Relaxed crystal structures

NaBCl4 (I-42m), relaxed in r2SCAN:
{"group": "I-42m", "cell": {"a": 6.215, "c": 7.274}, "sites": [["Na", "2a", 0, 0, 0], ["B", "2b", 0, 0, 0.5], ["Cl", "8i", 0.1719, 0.1719, 0.3509]]}

NaBCl4 (I41/a), relaxed in r2SCAN:
{"group": "I4_1/a", "origin": 2, "cell": {"a": 5.661, "c": 18.835}, "sites": [["Na", "4b", 0, 0.25, 0.625], ["B", "4a", 0, 0.25, 0.125], ["Cl", "16f", 0.1561, 0.0347, 0.1832]]}

NaICl4 (I4/mcm), relaxed in r2SCAN:
{"group": "I4/mcm", "cell": {"a": 7.176, "c": 13.037}, "sites": [["Na", "4a", 0, 0, 0.25], ["I", "4d", 0, 0.5, 0], ["Cl", "16l", 0.1756, 0.6756, 0.1374]]}

NaICl4 (P4/mcc), relaxed in r2SCAN:
{"group": "P4/mcc", "cell": {"a": 6.679, "c": 7.887}, "sites": [["Na", "2c", 0.5, 0.5, 0.25], ["I", "2b", 0, 0, 0], ["Cl", "8m", 0.3242, 0.1954, 0]]}

NaICl4 (P4/mbm), relaxed in r2SCAN:
{"group": "P4/mbm", "cell": {"a": 7.074, "c": 6.94}, "sites": [["Na", "2b", 0, 0, 0.5], ["I", "2d", 0, 0.5, 0], ["Cl", "8k", 0.1773, 0.6773, 0.2587]]}

NaBrCl4 (P4/mbm), relaxed in r2SCAN:
{"group": "P4/mbm", "cell": {"a": 6.938, "c": 6.707}, "sites": [["Na", "2b", 0, 0, 0.5], ["Br", "2d", 0, 0.5, 0], ["Cl", "8k", 0.1729, 0.6729, 0.2516]]}

NaBrCl4 (I4/mcm), relaxed in r2SCAN:
{"group": "I4/mcm", "cell": {"a": 7.044, "c": 12.491}, "sites": [["Na", "4a", 0, 0, 0.25], ["Br", "4d", 0, 0.5, 0], ["Cl", "16l", 0.1719, 0.6719, 0.1345]]}

NaTlCl4 (P4/nbm), relaxed in r2SCAN:
{"group": "P4/nbm", "origin": 1, "cell": {"a": 7.406, "c": 6.382}, "sites": [["Na", "2a", 0, 0, 0], ["Tl", "2c", 0, 0.5, 0], ["Cl", "8m", 0.183, 0.683, 0.2417]]}

NaTlCl4 (I41/a), relaxed in r2SCAN:
{"group": "I4_1/a", "origin": 2, "cell": {"a": 6.596, "c": 14.808}, "sites": [["Na", "4b", 0, 0.25, 0.625], ["Tl", "4a", 0, 0.25, 0.125], ["Cl", "16f", 0.1891, -0.0121, 0.2094]]}

NaICl4 (C2/m), relaxed in r2SCAN:
{"group": "C2/m", "cell": {"a": 10.222, "b": 10.076, "c": 6.923, "beta": 99.03}, "sites": [["Na", "4f", 0.25, 0.25, 0.5], ["I", "2a", 0, 0, 0], ["I", "2b", 0, 0.5, 0], ["Cl", "4i", 0.2031, 0, 0.263], ["Cl", "4i", 0.8545, 0, 0.2629], ["Cl", "8j", 0.0148, 0.3234, 0.2599]]}
